Relaxed structures: Pa-3 MgTe2(110) on I-42d CuGaSe2(110)

2 cells of MgTe2(110) on 3 of CuGaSe2(110), with [001] along [1-11]; the film is strained by −2.7% and −4.0% in the plane and +2.5% along its normal. The learned potential PET-MAD placed the film on the substrate, for up to three pairs of terminations. DFT then relaxed up to 6 Å on each side of the interface, with the rest of the substrate held and the rest of the film rigid, and the same atoms of each slab alone.

The interface (36 Cu, 36 Ga, 36 Mg, 72 Se and 72 Te atoms), relaxed in r2SCAN+rVV10:
252
Lattice="6.7912 0 0 0.2424 19.2926 0 0 0 60.48" pbc="T T F"
Se 3.39 2.473 7.074
Se 1.207 8.904 7.074
Se 5.816 15.335 7.074
Se 5.645 5.7 7.415
Se 3.462 12.131 7.415
Se 1.279 18.562 7.415
Ga 3.076 0.388 7.994
Cu 5.298 3.41 8.019
Ga 0.893 6.819 7.994
Cu 3.115 9.841 8.019
Ga 5.502 13.249 7.994
Cu 0.932 16.271 8.019
Cu 2.5 3.028 9.215
Cu 0.317 9.459 9.215
Cu 4.925 15.889 9.215
Ga 6.724 0.004 9.413
Se 0.097 2.422 9.428
Se 2.306 5.522 9.424
Ga 4.541 6.434 9.413
Se 4.706 8.853 9.428
Se 6.915 11.953 9.424
Ga 2.358 12.865 9.413
Se 2.523 15.284 9.428
Se 4.732 18.384 9.424
Se 3.437 2.401 11.359
Ga 5.724 3.226 11.384
Se 5.72 5.647 11.403
Cu 1.205 6.423 11.369
Se 1.254 8.832 11.359
Ga 3.541 9.657 11.384
Se 3.537 12.078 11.403
Cu 5.814 12.854 11.369
Se 5.863 15.263 11.359
Ga 1.358 16.087 11.384
Se 1.354 18.509 11.403
Cu 3.631 19.285 11.369
Se 2.343 5.639 13.347
Se 0.16 12.07 13.347
Se 4.769 18.501 13.347
Cu 0 0 13.362
Se 6.813 2.399 13.378
Ga 2.304 3.215 13.362
Cu 4.608 6.431 13.362
Se 4.63 8.83 13.378
Ga 0.121 9.646 13.362
Cu 2.425 12.862 13.362
Se 2.447 15.261 13.378
Ga 4.729 16.077 13.362
Ga 3.396 0 15.34
Cu 5.7 3.215 15.34
Se 5.721 5.615 15.325
Ga 1.213 6.431 15.34
Cu 3.517 9.646 15.34
Se 3.538 12.045 15.325
Ga 5.821 12.862 15.34
Cu 1.334 16.077 15.34
Se 1.355 18.476 15.325
Se 3.435 2.424 15.355
Se 1.252 8.855 15.355
Se 5.86 15.286 15.355
Ga 0 0 17.318
Se 0.039 2.424 17.303
Cu 2.304 3.215 17.318
Se 2.326 5.615 17.333
Ga 4.608 6.431 17.318
Se 4.647 8.855 17.303
Cu 0.121 9.646 17.318
Se 6.934 12.045 17.333
Ga 2.425 12.862 17.318
Se 2.465 15.286 17.303
Cu 4.729 16.077 17.318
Se 4.751 18.476 17.333
Cu 3.396 0 19.296
Se 3.417 2.399 19.281
Ga 5.7 3.215 19.296
Se 5.739 5.639 19.311
Cu 1.213 6.431 19.296
Se 1.234 8.83 19.281
Ga 3.517 9.646 19.296
Se 3.556 12.07 19.311
Cu 5.821 12.862 19.296
Se 5.842 15.261 19.281
Ga 1.334 16.077 19.296
Se 1.373 18.501 19.311
Cu 0 0 21.274
Se 6.813 2.399 21.289
Ga 2.304 3.215 21.274
Se 2.343 5.639 21.258
Cu 4.608 6.431 21.274
Se 4.63 8.83 21.289
Ga 0.121 9.646 21.274
Se 0.16 12.07 21.258
Cu 2.425 12.862 21.274
Se 2.447 15.261 21.289
Ga 4.729 16.077 21.274
Se 4.769 18.501 21.258
Se 5.721 5.615 23.236
Se 3.538 12.045 23.236
Se 1.355 18.476 23.236
Ga 3.396 0 23.252
Se 3.435 2.424 23.267
Cu 5.7 3.215 23.252
Ga 1.213 6.431 23.252
Se 1.252 8.855 23.267
Cu 3.517 9.646 23.252
Ga 5.821 12.862 23.252
Se 5.86 15.286 23.267
Cu 1.334 16.077 23.252
Ga 0.058 0.04 25.229
Se 0.041 2.458 25.243
Ga 4.587 6.416 25.249
Se 4.644 8.839 25.178
Cu 6.862 9.672 25.155
Se 6.908 12.048 25.238
Ga 2.42 12.835 25.245
Se 2.424 15.26 25.209
Cu 4.688 16.073 25.218
Se 4.823 18.472 25.237
Cu 2.334 3.188 25.272
Se 2.296 5.592 25.252
Se 1.264 8.834 27.015
Cu 5.724 12.893 27.141
Se 1.626 18.471 27.078
Se 3.441 2.304 27.221
Ga 5.668 3.243 27.241
Cu 1.108 6.441 27.177
Ga 3.557 9.59 27.224
Se 5.74 15.257 27.205
Ga 1.241 16.057 27.18
Se 5.617 5.655 27.321
Se 3.485 12.05 27.261
Cu 4.011 19.178 27.39
Cu 0.141 0.08 28.841
Ga 0.129 9.802 28.919
Ga 2.279 3.442 29.021
Se 4.759 8.775 29.134
Cu 2.126 12.992 29.061
Se 6.691 12.173 29.177
Se 2.235 15.387 29.216
Se 0.034 2.425 29.25
Se 1.955 5.761 29.26
Cu 4.271 6.374 29.299
Ga 4.601 15.979 29.274
Se 5.146 18.325 29.318
Te 1.892 9.439 30.794
Te 2.32 19.146 30.801
Te 3.166 12.201 31.347
Te 3.153 2.801 31.456
Te 4.686 5.227 31.614
Mg 0.516 13.232 31.621
Te 4.82 14.667 31.617
Mg 0.374 3.86 31.71
Mg 6.837 18.27 32.043
Mg 6.885 8.655 32.598
Te 4.219 18.505 32.89
Te 4.261 8.787 32.971
Te 1.195 15.855 33.102
Te 1.172 6.174 33.263
Te 6.202 2.669 34.241
Mg 3.794 6.384 34.305
Mg 3.823 11.172 34.31
Te 6.426 12.316 34.267
Mg 3.779 16.007 34.273
Te 0.865 0.37 34.458
Mg 3.551 1.508 34.473
Te 1.206 10.121 34.673
Te 6.4 15.97 35.381
Te 6.342 6.287 35.512
Te 2.861 3.962 35.778
Te 2.99 13.587 35.761
Te 4.341 0.214 36.92
Mg 0.241 3.893 36.927
Te 2.94 7.574 36.924
Mg 0.304 8.716 36.926
Te 4.463 9.86 36.92
Mg 0.362 13.539 36.927
Te 3.061 17.22 36.924
Mg 0.426 18.362 36.926
Te 4.424 3.889 38.06
Te 4.545 13.535 38.06
Te 0.997 1.469 38.345
Te 1.118 11.115 38.345
Mg 3.609 1.478 39.474
Te 1.021 5.16 39.481
Mg 3.669 6.309 39.476
Te 6.315 7.454 39.474
Mg 3.73 11.124 39.474
Te 1.142 14.807 39.481
Mg 3.79 15.955 39.476
Te 6.436 17.1 39.474
Te 6.217 1.496 40.612
Te 6.338 11.142 40.612
Te 2.912 8.721 40.898
Te 3.033 18.367 40.898
Te 2.88 2.75 42.029
Mg 0.244 3.893 42.03
Te 4.402 5.037 42.025
Mg 0.301 8.716 42.032
Te 3.001 12.397 42.029
Mg 0.365 13.539 42.03
Te 4.523 14.683 42.025
Mg 0.423 18.362 42.032
Te 4.485 8.712 43.164
Te 4.606 18.358 43.164
Te 1.058 6.292 43.449
Te 1.179 15.938 43.449
Te 0.96 0.337 44.585
Mg 3.608 1.486 44.581
Te 6.255 2.63 44.579
Mg 3.67 6.301 44.579
Te 1.081 9.984 44.585
Mg 3.73 11.132 44.581
Te 6.376 12.277 44.579
Mg 3.791 15.948 44.579
Te 6.277 6.319 45.716
Te 6.399 15.965 45.716
Te 2.852 3.898 46.003
Te 2.973 13.544 46.003
Te 4.341 0.214 47.13
Mg 0.241 3.893 47.136
Te 2.94 7.574 47.134
Mg 0.304 8.716 47.135
Te 4.463 9.86 47.13
Mg 0.362 13.539 47.136
Te 3.061 17.22 47.134
Mg 0.426 18.362 47.135
Te 4.411 3.864 48.283
Te 4.532 13.51 48.283
Te 0.987 1.465 48.487
Te 1.108 11.111 48.487
Te 6.299 7.415 49.529
Te 6.421 17.062 49.529
Te 1.096 5.193 49.597
Te 1.217 14.84 49.597
Mg 3.48 1.509 49.788
Mg 3.726 6.248 49.828
Mg 3.601 11.156 49.788
Mg 3.848 15.895 49.828
Te 6.162 1.423 50.744
Te 6.284 11.07 50.744
Te 3.041 8.657 51.335
Te 3.162 18.304 51.335
Mg 0.167 3.851 51.848
Mg 0.289 13.497 51.848
Mg 0.263 8.668 51.892
Mg 0.385 18.314 51.892
Te 2.775 2.801 52.336
Te 2.896 12.447 52.336
Te 4.443 5.026 52.431
Te 4.564 14.672 52.431
Te 4.799 8.729 53.479
Te 4.92 18.375 53.479

The strained slab of Pa-3 MgTe2(110) alone (36 Mg and 72 Te atoms), relaxed in r2SCAN+rVV10:
108
Lattice="6.7912 0 0 0.2424 19.2926 0 0 0 36" pbc="T T F"
Te 2.657 8.741 6.526
Te 2.778 18.386 6.526
Te 2.849 2.729 7.542
Te 2.972 12.374 7.542
Te 4.508 4.971 7.668
Te 4.63 14.616 7.669
Mg 0.321 3.89 8.144
Mg 0.389 8.72 8.092
Mg 0.444 13.535 8.144
Mg 0.51 18.366 8.092
Te 4.401 8.752 8.681
Te 4.522 18.398 8.681
Te 1.13 6.311 9.278
Te 1.252 15.957 9.278
Mg 3.558 1.526 10.167
Mg 3.816 6.244 10.223
Mg 3.679 11.173 10.167
Mg 3.938 15.89 10.223
Te 6.199 2.571 10.414
Te 6.322 12.217 10.414
Te 0.987 0.339 10.474
Te 1.109 9.986 10.475
Te 6.308 6.295 11.523
Te 6.43 15.942 11.523
Te 2.886 3.892 11.751
Te 3.007 13.539 11.751
Te 4.362 0.187 12.893
Mg 0.261 3.866 12.899
Te 2.96 7.547 12.897
Mg 0.325 8.689 12.898
Te 4.483 9.833 12.893
Mg 0.382 13.512 12.899
Te 3.082 17.193 12.897
Mg 0.446 18.335 12.898
Te 4.444 3.862 14.032
Te 4.565 13.508 14.032
Te 1.017 1.442 14.317
Te 1.138 11.088 14.317
Mg 3.629 1.451 15.447
Mg 3.689 6.282 15.449
Te 6.335 7.427 15.447
Mg 3.75 11.098 15.447
Mg 3.811 15.928 15.449
Te 6.457 17.073 15.447
Te 1.041 5.134 15.453
Te 1.162 14.78 15.453
Te 6.237 1.469 16.584
Te 6.358 11.116 16.584
Te 2.932 8.694 16.87
Te 3.054 18.34 16.87
Te 2.9 2.724 18.001
Mg 0.264 3.866 18.003
Te 4.422 5.01 17.998
Mg 0.322 8.689 18.004
Te 3.021 12.37 18.001
Mg 0.385 13.512 18.003
Te 4.543 14.656 17.998
Mg 0.443 18.335 18.004
Te 4.505 8.685 19.137
Te 4.626 18.331 19.137
Te 1.078 6.265 19.422
Te 1.199 15.912 19.422
Te 0.981 0.311 20.558
Mg 3.629 1.459 20.554
Te 6.275 2.604 20.552
Mg 3.69 6.274 20.552
Te 1.102 9.957 20.558
Mg 3.75 11.105 20.554
Te 6.396 12.25 20.552
Mg 3.811 15.921 20.552
Te 6.298 6.292 21.689
Te 6.419 15.939 21.689
Te 2.872 3.871 21.975
Te 2.993 13.517 21.975
Te 4.362 0.187 23.103
Mg 0.261 3.866 23.109
Te 2.96 7.547 23.106
Mg 0.325 8.689 23.108
Te 4.483 9.833 23.103
Mg 0.382 13.512 23.109
Te 3.082 17.193 23.106
Mg 0.446 18.335 23.108
Te 4.431 3.837 24.255
Te 4.552 13.483 24.255
Te 1.007 1.438 24.46
Te 1.129 11.084 24.46
Te 6.319 7.389 25.502
Te 6.441 17.035 25.502
Te 1.116 5.167 25.569
Te 1.237 14.813 25.569
Mg 3.5 1.483 25.761
Mg 3.747 6.222 25.801
Mg 3.621 11.129 25.761
Mg 3.868 15.868 25.801
Te 6.183 1.397 26.716
Te 6.304 11.043 26.716
Te 3.061 8.631 27.308
Te 3.182 18.277 27.308
Mg 0.188 3.824 27.821
Mg 0.309 13.47 27.821
Mg 0.284 8.641 27.865
Mg 0.405 18.287 27.865
Te 2.795 2.774 28.308
Te 2.916 12.421 28.308
Te 4.463 4.999 28.404
Te 4.585 14.645 28.404
Te 4.819 8.702 29.452
Te 4.94 18.348 29.452
